Relaxed crystal structures

Al2TiN3 (P-3m1), relaxed in r2SCAN:
{"group": "P-3m1", "cell": {"a": 2.888, "c": 7.219}, "sites": [["Ti", "1a", 0, 0, 0], ["Al", "2d", "1/3", "2/3", 0.6618], ["N", "2d", "1/3", "2/3", 0.1818], ["N", "1b", 0, 0, 0.5]]}
